Relaxed structures: P63/mmc Zr(10-11) on Cmcm NbB(010)

5 cells of Zr(10-11) on 9 of NbB(010), with [1-543] along [100]; the film is strained by +0.7% and −1.7% in the plane and +0.6% along its normal. The learned potential PET-MAD placed the film on the substrate, for up to three pairs of terminations. DFT then relaxed up to 6 Å on each side of the interface, with the rest of the substrate held and the rest of the film rigid, and the same atoms of each slab alone.

The interface (B54Nb54Zr50), relaxed in r2SCAN+rVV10:
158
Lattice="0 9.8767 0 -9.4926 -3.2922 0 0 0 38.4" pbc="T T F"
Nb -8.705 -0.001 7.528
Nb -5.54 -0.001 7.528
Nb -2.376 -0.001 7.528
Nb -8.705 3.291 7.528
Nb -5.54 3.291 7.528
Nb -2.376 3.291 7.528
Nb -8.705 6.583 7.528
Nb -5.54 6.583 7.528
Nb -2.376 6.583 7.528
B -7.122 -1.651 8.264
B -7.122 1.641 8.264
B -3.958 1.642 8.264
B -0.794 1.641 8.264
B -7.122 4.934 8.264
B -3.958 4.934 8.264
B -0.794 4.934 8.264
B -3.958 8.226 8.264
B -0.794 8.226 8.264
B -8.703 -1.647 9.249
B -5.539 -1.647 9.249
B -8.703 1.645 9.249
B -5.539 1.645 9.249
B -2.375 1.645 9.249
B -8.703 4.937 9.249
B -5.539 4.937 9.249
B -2.375 4.937 9.249
B -2.375 8.229 9.249
Nb -7.119 -0.002 10.009
Nb -3.954 -0.002 10.009
Nb -0.79 -0.002 10.009
Nb -7.119 3.29 10.009
Nb -3.954 3.29 10.009
Nb -0.79 3.29 10.009
Nb -7.119 6.582 10.009
Nb -3.954 6.582 10.009
Nb -0.79 6.582 10.009
Nb -8.702 -1.645 11.826
Nb -5.537 -1.645 11.826
Nb -8.702 1.647 11.826
Nb -5.537 1.647 11.826
Nb -2.373 1.647 11.826
Nb -8.702 4.939 11.826
Nb -5.537 4.939 11.826
Nb -2.373 4.939 11.826
Nb -2.373 8.231 11.826
B -7.119 0 12.58
B -3.955 0 12.58
B -0.791 0 12.58
B -7.119 3.292 12.58
B -3.955 3.292 12.58
B -0.791 3.292 12.58
B -7.119 6.584 12.58
B -3.955 6.584 12.58
B -0.791 6.584 12.58
B -8.702 0 13.606
B -5.537 0 13.606
B -2.373 0 13.606
B -8.702 3.292 13.606
B -5.537 3.292 13.606
B -2.373 3.292 13.606
B -8.702 6.585 13.606
B -5.537 6.585 13.606
B -2.373 6.585 13.606
Nb -7.119 -1.646 14.361
Nb -7.118 1.648 14.362
Nb -3.955 1.649 14.361
Nb -0.79 1.645 14.359
Nb -7.119 4.937 14.361
Nb -3.956 4.939 14.36
Nb -0.79 4.939 14.361
Nb -3.955 8.232 14.359
Nb -0.792 8.227 14.36
Nb -8.698 0.004 16.19
Nb -5.535 0.013 16.192
Nb -2.373 -0.003 16.185
Nb -8.698 3.29 16.202
Nb -5.539 3.298 16.205
Nb -2.372 3.298 16.19
Nb -8.703 6.57 16.193
Nb -5.539 6.579 16.191
Nb -2.376 6.582 16.192
B -7.118 -1.646 16.951
B -0.792 1.637 16.958
B -7.119 1.662 16.984
B -3.952 1.661 16.967
B -7.12 4.924 16.985
B -3.956 4.944 16.978
B -0.789 4.937 16.97
B -3.955 8.235 16.96
B -0.793 8.218 16.968
B -8.703 -1.652 17.951
B -5.532 -1.641 17.951
B -8.696 1.649 17.979
B -2.371 1.649 17.953
B -5.53 1.661 17.975
B -8.707 4.926 17.975
B -5.54 4.938 17.985
B -2.372 4.94 17.963
B -2.374 8.226 17.958
Nb -7.109 -0.004 18.72
Nb -3.938 0.007 18.724
Nb -0.807 -0.011 18.734
Nb -0.797 3.28 18.723
Nb -7.118 6.591 18.719
Nb -3.947 6.6 18.74
Nb -0.797 6.568 18.741
Nb -7.123 3.296 18.809
Nb -3.945 3.308 18.75
Zr -8.649 -1.778 20.68
Zr -5.35 1.683 20.716
Zr -5.627 -1.483 20.781
Zr -8.751 1.389 20.793
Zr -8.854 4.891 20.758
Zr -2.362 4.895 20.805
Zr -5.504 5.216 20.82
Zr -2.535 8.254 20.811
Zr -2.222 1.623 20.859
Zr -7.123 3.282 22.366
Zr -0.962 9.194 23.24
Zr -6.845 0.798 23.329
Zr -4.489 3.493 23.26
Zr -3.161 6.323 23.299
Zr -3.639 0.555 23.504
Zr -1.485 3.45 23.535
Zr -8.608 -1.597 23.57
Zr -7.227 5.667 23.597
Zr -0.119 6.184 23.565
Zr -5.471 -1.829 23.84
Zr -8.689 0.428 25.744
Zr -1.095 1.086 25.744
Zr -6.791 3.062 25.744
Zr -4.892 5.696 25.744
Zr -2.994 8.329 25.744
Zr -7.45 -2.411 26.158
Zr -5.551 0.223 26.158
Zr -3.652 2.856 26.158
Zr -9.348 4.832 26.158
Zr -1.754 5.49 26.158
Zr -3.085 0.506 28.188
Zr -8.78 2.482 28.188
Zr -1.186 3.14 28.188
Zr -6.882 5.115 28.188
Zr -4.983 7.749 28.188
Zr -9.464 -3.001 28.701
Zr -7.566 -0.367 28.701
Zr -5.667 2.267 28.701
Zr -3.769 4.901 28.701
Zr -1.87 7.534 28.701
Zr -4.967 -0.157 30.58
Zr -3.068 2.477 30.58
Zr -8.764 4.452 30.58
Zr -1.17 5.111 30.58
Zr -6.865 7.086 30.58
Zr -1.917 -0.325 30.985
Zr -7.613 1.65 30.985
Zr -0.019 2.309 30.985
Zr -5.714 4.284 30.985
Zr -3.816 6.918 30.985

The strained slab of P63/mmc Zr(10-11) alone (Zr50), relaxed in r2SCAN+rVV10:
50
Lattice="0 9.8767 0 -9.4926 -3.2922 0 0 0 24" pbc="T T F"
Zr -6.615 -0.989 6.932
Zr -4.721 1.645 6.932
Zr -2.817 4.278 6.934
Zr -8.514 6.253 6.934
Zr -0.923 6.912 6.93
Zr -3.562 -1.22 7.362
Zr -9.256 0.756 7.36
Zr -1.661 1.416 7.361
Zr -7.359 3.39 7.363
Zr -5.457 6.024 7.36
Zr -8.554 -1.619 9.276
Zr -6.656 1.016 9.276
Zr -4.757 3.648 9.275
Zr -2.859 6.284 9.276
Zr -0.96 8.916 9.275
Zr -5.465 -1.858 9.723
Zr -3.566 0.776 9.723
Zr -9.262 2.751 9.723
Zr -1.666 3.41 9.725
Zr -7.362 5.385 9.725
Zr -8.724 0.433 11.791
Zr -1.13 1.091 11.791
Zr -6.825 3.067 11.791
Zr -4.927 5.7 11.791
Zr -3.028 8.334 11.791
Zr -7.484 -2.406 12.206
Zr -5.586 0.228 12.206
Zr -3.687 2.861 12.206
Zr -9.383 4.837 12.206
Zr -1.789 5.495 12.206
Zr -3.119 0.511 14.236
Zr -8.815 2.487 14.236
Zr -1.221 3.145 14.236
Zr -6.916 5.12 14.236
Zr -5.018 7.754 14.236
Zr -7.6 -0.362 14.748
Zr -0.006 0.296 14.748
Zr -5.702 2.272 14.748
Zr -3.803 4.905 14.748
Zr -1.905 7.539 14.748
Zr -5.001 -0.152 16.627
Zr -3.103 2.482 16.627
Zr -8.798 4.457 16.627
Zr -1.204 5.116 16.627
Zr -6.9 7.091 16.627
Zr -1.952 -0.32 17.032
Zr -7.648 1.655 17.032
Zr -0.053 2.314 17.032
Zr -5.749 4.289 17.032
Zr -3.851 6.923 17.032
